Relaxed structures from a DFT study of one Ti atom on free-standing monolayer 1T-PtSe2 with one Se vacancy in the upper face

They can include metastable forms and reference structures, such as a clean host or a free molecule. Learned potentials proposed many of the starting structures, and made any amorphous part.

A slab (Pt16Se31Ti, net moment 2 μB), relaxed in r2SCAN+rVV10:
48
Lattice="14.737 0 0 -7.3685 12.7626 0 0 0 17" pbc="T T F"
Ti 0.005 0.006 6.672
Se 0.01 2.269 7.361
Se 3.927 2.269 7.432
Se 10.81 2.265 7.432
Se 7.365 8.233 7.431
Se -5.4 11.642 7.361
Se 5.411 11.637 7.358
Se 7.367 2.129 7.615
Se -1.842 5.34 7.636
Se 1.841 5.341 7.633
Se 5.525 5.32 7.615
Se 9.207 5.318 7.613
Se -3.666 8.501 7.638
Se -0.004 8.508 7.632
Se 3.658 8.506 7.649
Se -1.825 11.69 7.635
Se 1.825 11.681 7.649
Pt 12.895 1.059 8.642
Pt 7.364 10.642 8.641
Pt 1.843 1.066 8.652
Pt 5.519 1.075 8.927
Pt 9.216 1.073 8.928
Pt 3.688 4.246 8.927
Pt 11.045 4.244 8.924
Pt 7.367 4.256 8.937
Pt 5.536 7.449 8.928
Pt 9.196 7.447 8.924
Pt -0.004 4.279 8.961
Pt -1.843 7.446 8.972
Pt 1.835 7.444 8.972
Pt -3.666 10.623 8.963
Pt -0.006 10.634 8.971
Pt 3.66 10.624 8.981
Se 1.832 3.048 10.149
Se 12.9 3.04 10.144
Se 5.654 9.656 10.149
Se 9.08 9.655 10.143
Se 3.553 0.066 10.15
Se 11.186 0.072 10.151
Se 7.367 0.004 10.29
Se 5.521 3.19 10.257
Se 9.213 3.191 10.256
Se -0.003 6.393 10.305
Se 3.686 6.382 10.29
Se 7.368 6.388 10.255
Se 11.045 6.379 10.288
Se 1.789 9.544 10.328
Se -1.832 9.564 10.307

A slab (Pt16Se31Ti, net moment 2 μB), relaxed in r2SCAN+rVV10:
48
Lattice="14.737 0 0 -7.3685 12.7626 0 0 0 17" pbc="T T F"
Ti 0 0 6.592
Se -0.001 2.224 7.518
Se -5.443 11.652 7.516
Se 5.456 11.661 7.513
Se 3.779 2.184 7.63
Se 10.876 2.224 7.568
Se 7.362 8.31 7.569
Se 7.36 2.13 7.704
Se -1.847 5.348 7.709
Se 5.523 5.312 7.704
Se 9.196 5.312 7.701
Se 1.844 5.35 7.717
Se -3.662 8.493 7.71
Se 0.004 8.513 7.728
Se 3.664 8.5 7.716
Se -1.815 11.688 7.718
Se 1.822 11.689 7.716
Pt 1.827 1.059 8.791
Pt 12.926 1.071 8.781
Pt 7.387 10.66 8.778
Pt 5.507 1.065 9.028
Pt 9.22 1.069 9.016
Pt 3.673 4.24 9.027
Pt -0.004 4.3 9.03
Pt 7.361 4.252 9.033
Pt 11.042 4.25 9.005
Pt 9.2 7.441 9.006
Pt 5.534 7.454 9.016
Pt -3.65 10.614 9.031
Pt 3.662 10.626 9.03
Pt -1.838 7.45 9.058
Pt 1.841 7.453 9.063
Pt 0.004 10.634 9.064
Se 11.168 0.053 10.247
Se 12.908 3.085 10.249
Se 5.627 9.649 10.246
Se 9.124 9.64 10.249
Se 3.566 0.025 10.271
Se 1.802 3.081 10.27
Se 9.214 3.191 10.348
Se 7.368 6.388 10.348
Se 7.367 0.012 10.367
Se 5.514 3.186 10.361
Se -0.001 6.43 10.407
Se 3.692 6.378 10.367
Se 11.045 6.379 10.362
Se -1.802 9.549 10.408
Se 1.815 9.558 10.407

A slab (Pt16Se31Ti, net moment 2 μB), relaxed in r2SCAN+rVV10:
48
Lattice="14.737 0 0 -7.3685 12.7626 0 0 0 17" pbc="T T F"
Se -0.001 2.14 7.139
Se 3.862 2.232 7.102
Se 10.869 2.233 7.099
Se 7.366 8.301 7.101
Se -5.518 11.695 7.14
Se 5.515 11.694 7.138
Se -1.855 5.319 7.216
Se 1.851 5.318 7.217
Se 9.218 5.325 7.25
Se -3.692 8.5 7.218
Se -0.002 8.51 7.207
Se 3.688 8.5 7.217
Se -1.839 11.71 7.218
Se 1.835 11.71 7.216
Se 7.366 2.117 7.25
Se 5.514 5.325 7.251
Pt 1.845 1.067 8.433
Pt 12.889 1.067 8.431
Pt 7.367 10.632 8.433
Pt -0.002 4.254 8.513
Pt -1.845 7.446 8.54
Pt 1.841 7.446 8.54
Pt -3.687 10.638 8.515
Pt -0.002 10.638 8.54
Pt 3.684 10.637 8.513
Pt 5.526 1.069 8.559
Pt 9.207 1.069 8.557
Pt 3.687 4.255 8.559
Pt 7.366 4.256 8.552
Pt 11.046 4.255 8.557
Pt 5.527 7.442 8.558
Pt 9.206 7.442 8.559
Ti 14.734 0.002 9.549
Se 3.621 0.002 9.839
Se 11.112 0.002 9.836
Se 1.81 3.139 9.838
Se 12.923 3.139 9.836
Se 5.555 9.626 9.837
Se 9.177 9.626 9.838
Se 5.523 3.192 9.885
Se 9.21 3.191 9.883
Se -3.67 6.391 9.901
Se -0.002 6.37 9.857
Se 3.666 6.392 9.901
Se 7.366 6.384 9.885
Se -1.855 9.579 9.858
Se 1.851 9.58 9.857
Se -0.001 12.745 9.901

A slab (Pt16Se31Ti, net moment 2 μB), relaxed in r2SCAN+rVV10:
48
Lattice="14.737 0 0 -7.3685 12.7626 0 0 0 17" pbc="T T F"
Se 10.873 2.215 7
Se 5.487 11.644 7.042
Se -0.024 2.184 7.094
Se 3.692 2.153 7.221
Se -1.879 5.335 7.222
Se 1.806 5.332 7.231
Se 5.492 5.331 7.248
Se -3.724 8.518 7.243
Se -0.039 8.53 7.238
Se 3.66 8.548 7.234
Se 7.356 8.466 7.215
Se -5.567 11.718 7.164
Se -1.876 11.721 7.244
Se 1.803 11.719 7.223
Se 7.339 2.131 7.26
Se 9.188 5.335 7.258
Pt 1.758 1.086 8.447
Ti 12.668 1.089 8.421
Pt 7.313 10.671 8.44
Pt 11.038 4.233 8.541
Pt -0.043 4.26 8.529
Pt -3.738 10.662 8.534
Pt 3.663 10.679 8.529
Pt 5.489 1.073 8.587
Pt 9.21 1.079 8.55
Pt 3.639 4.258 8.568
Pt 7.336 4.268 8.571
Pt -1.876 7.457 8.561
Pt 1.816 7.467 8.552
Pt 5.5 7.475 8.565
Pt 9.186 7.46 8.591
Pt -0.032 10.655 8.562
Pt 14.437 0.152 9.721
Se 3.565 0.028 9.848
Se 1.763 3.154 9.84
Se 5.521 9.652 9.839
Se 9.126 9.651 9.848
Se 7.374 0.022 9.89
Se -1.819 3.166 9.93
Se 5.488 3.208 9.902
Se 9.197 3.196 9.882
Se 11.042 6.348 9.886
Se -0.027 6.384 9.876
Se 3.649 6.401 9.883
Se 7.33 6.396 9.9
Se -1.89 9.596 9.887
Se 1.836 9.607 9.872
Se 3.665 12.744 10
